Relaxed crystal structures

SnS4 (P-1), relaxed in r2SCAN+rVV10:
{"group": "P-1", "cell": {"a": 6.317, "b": 6.344, "c": 11.048, "alpha": 78.65, "beta": 104.08, "gamma": 119.81}, "sites": [["Sn", "1a", 0, 0, 0], ["Sn", "2i", 0.333, 0.6667, 0], ["S", "2i", 0.3779, -0.025, 0.1364], ["S", "2i", 0.0464, 0.3091, 0.138], ["S", "2i", 0.7133, 0.6421, 0.1378], ["S", "2i", 0.817, 0.2357, 0.453], ["S", "2i", 0.3339, 0.1356, 0.5586], ["S", "2i", 0.4929, 0.7115, 0.5956]]}

Sn2TeS6 (P-31m), relaxed in r2SCAN+rVV10:
{"group": "P-31m", "cell": {"a": 6.427, "c": 5.988}, "sites": [["Te", "1a", 0, 0, 0], ["Sn", "2c", "1/3", "2/3", 0], ["S", "6k", 0.3456, 0, 0.2484]]}

Sn3S13 (Cm), relaxed in r2SCAN+rVV10:
{"group": "Cm", "cell": {"a": 6.318, "b": 11.199, "c": 11.183, "beta": 98.59}, "sites": [["Sn", "2a", 0, 0, 0], ["Sn", "4b", 0.0014, 0.3331, 1.0002], ["S", "2a", 0.3691, 0, 0.1303], ["S", "2a", 0.6321, 0, 0.8687], ["S", "2a", 0.9005, 0, 0.5949], ["S", "4b", 0.0506, 0.3537, 0.4112], ["S", "4b", 0.1325, 0.167, 0.8685], ["S", "4b", 0.2075, 0.3534, 0.5929], ["S", "4b", 0.2527, 0.0973, 0.4179], ["S", "4b", 0.3686, 0.3335, 0.1325]]}

Sn3S13 (Cm), relaxed in r2SCAN:
{"group": "Cm", "cell": {"a": 6.348, "b": 11.249, "c": 11.882, "beta": 98.99}, "sites": [["Sn", "2a", 0, 0, 0], ["Sn", "4b", 0.0007, 0.3333, -0.0002], ["S", "2a", 0.3703, 0, 0.1229], ["S", "2a", 0.6312, 0, 0.8762], ["S", "2a", 0.8809, 0, 0.5998], ["S", "4b", 0.0495, 0.3533, 0.4166], ["S", "4b", 0.1309, 0.1668, 0.8763], ["S", "4b", 0.1867, 0.3547, 0.5917], ["S", "4b", 0.25, 0.0969, 0.4079], ["S", "4b", 0.3693, 0.3333, 0.1238]]}

PbSn2S13 (Cm), relaxed in r2SCAN+rVV10:
{"group": "Cm", "cell": {"a": 6.398, "b": 11.315, "c": 11.081, "beta": 98.85}, "sites": [["Pb", "2a", 0, 0, 0], ["Sn", "4b", 0.0016, 0.3329, 0.0009], ["S", "2a", 0.3813, 0, 0.134], ["S", "2a", 0.619, 0, 0.8657], ["S", "2a", 0.9028, 0, 0.5957], ["S", "4b", 0.0514, 0.3544, 0.4126], ["S", "4b", 0.1378, 0.1733, 0.8653], ["S", "4b", 0.2129, 0.3546, 0.5947], ["S", "4b", 0.2583, 0.0965, 0.4226], ["S", "4b", 0.3641, 0.3277, 0.1366]]}

Sn3S13 (P21/m), relaxed in r2SCAN+rVV10:
{"group": "P2_1/m", "cell": {"a": 6.338, "b": 11.025, "c": 11.389, "beta": 96.13}, "sites": [["Sn", "2e", 0.749, 0.75, -0.0003], ["Sn", "4f", 0.7504, 0.083, -0.0001], ["S", "2e", 0.1068, 0.75, 0.1285], ["S", "4f", 0.1083, 0.0833, 0.13], ["S", "2e", 0.3901, 0.75, 0.8717], ["S", "4f", 0.3934, 0.0835, 0.8707], ["S", "2e", 0.5555, 0.75, 0.5897], ["S", "4f", 0.2281, 0.9039, 0.4095], ["S", "4f", 0.359, 0.8969, 0.5894], ["S", "4f", 0.9305, 0.8498, 0.4066]]}

Sn3S13 (P21/m), relaxed in r2SCAN+rVV10:
{"group": "P2_1/m", "cell": {"a": 6.333, "b": 11.008, "c": 22.668, "beta": 94.78}, "sites": [["Sn", "2e", 0.7882, 0.75, 0.1323], ["Sn", "4f", 0.7897, 0.0833, 0.1318], ["Sn", "2e", 0.2893, 0.25, 0.1326], ["Sn", "4f", 0.2892, 0.5831, 0.1316], ["S", "2e", 0.1424, 0.75, 0.1962], ["S", "4f", 0.1415, 0.083, 0.1973], ["S", "2e", 0.6446, 0.25, 0.1964], ["S", "4f", 0.6396, 0.583, 0.1969], ["S", "2e", 0.4373, 0.75, 0.0669], ["S", "4f", 0.4362, 0.0839, 0.0672], ["S", "2e", 0.9383, 0.25, 0.0671], ["S", "4f", 0.9358, 0.5834, 0.0672], ["S", "2e", 0.5477, 0.75, 0.4352], ["S", "4f", 0.2462, 0.9046, 0.3383], ["S", "4f", 0.3526, 0.8983, 0.4297], ["S", "4f", 0.948, 0.8498, 0.3338], ["S", "2e", 0.4716, 0.25, 0.3387], ["S", "4f", 0.774, 0.0945, 0.4324], ["S", "4f", 0.6692, 0.103, 0.3408], ["S", "4f", 0.0716, 0.1499, 0.4419]]}

SnS4 (P1), relaxed in r2SCAN+rVV10:
{"group": "P1", "cell": {"a": 7.365, "b": 7.342, "c": 11.093, "alpha": 80.41, "beta": 100.21, "gamma": 120.18}, "sites": [["Sn", "1a", 0, 0, 0], ["Sn", "1a", 0.4982, 0, -0.0023], ["Sn", "1a", 0.0003, 0.5001, 0.0014], ["Sn", "1a", 0.499, 0.5001, -0.0015], ["S", "1a", 0.1925, 0.3119, 0.1345], ["S", "1a", 0.69, 0.3101, 0.1338], ["S", "1a", 0.1942, 0.8141, 0.134], ["S", "1a", 0.6894, 0.8122, 0.1325], ["S", "1a", 0.306, 0.1882, 0.8637], ["S", "1a", 0.8095, 0.189, 0.8654], ["S", "1a", 0.305, 0.6866, 0.8651], ["S", "1a", 0.8097, 0.6877, 0.866], ["S", "1a", 0.645, -0.0913, 0.5629], ["S", "1a", 0.485, 0.0587, 0.5867], ["S", "1a", 0.3399, 0.0894, 0.4135], ["S", "1a", 0.0251, -0.067, 0.4353], ["S", "1a", 0.8876, 0.6291, 0.384], ["S", "1a", 0.9645, 0.4453, 0.5188], ["S", "1a", 0.2292, 0.4528, 0.4731], ["S", "1a", 0.4667, 0.588, 0.6103]]}

SnS4 (P-1), relaxed in r2SCAN+rVV10:
{"group": "P-1", "cell": {"a": 7.365, "b": 7.35, "c": 21.373, "alpha": 95.14, "beta": 82.45, "gamma": 120.2}, "sites": [["Sn", "2i", 0.9532, 0.0128, 0.1407], ["Sn", "2i", 0.4529, 0.0128, 0.1394], ["Sn", "2i", 0.9531, 0.5131, 0.1406], ["Sn", "2i", 0.4529, 0.5128, 0.1408], ["S", "2i", 0.0961, 0.3523, 0.2099], ["S", "2i", 0.5962, 0.3505, 0.2095], ["S", "2i", 0.0999, 0.8535, 0.209], ["S", "2i", 0.5952, 0.8532, 0.209], ["S", "2i", 0.309, 0.1746, 0.0713], ["S", "2i", 0.8107, 0.1737, 0.0715], ["S", "2i", 0.3089, 0.6713, 0.0713], ["S", "2i", 0.8094, 0.6733, 0.0719], ["S", "2i", 0.3913, 0.0333, 0.4343], ["S", "2i", 0.2277, 0.1919, 0.4433], ["S", "2i", 0.1425, 0.18, 0.3542], ["S", "2i", 0.8189, 0.0242, 0.3662], ["S", "2i", 0.705, 0.7146, 0.3358], ["S", "2i", 0.731, 0.5466, 0.4021], ["S", "2i", 0.0223, 0.5642, 0.3838], ["S", "2i", 0.1892, 0.7237, 0.4588]]}
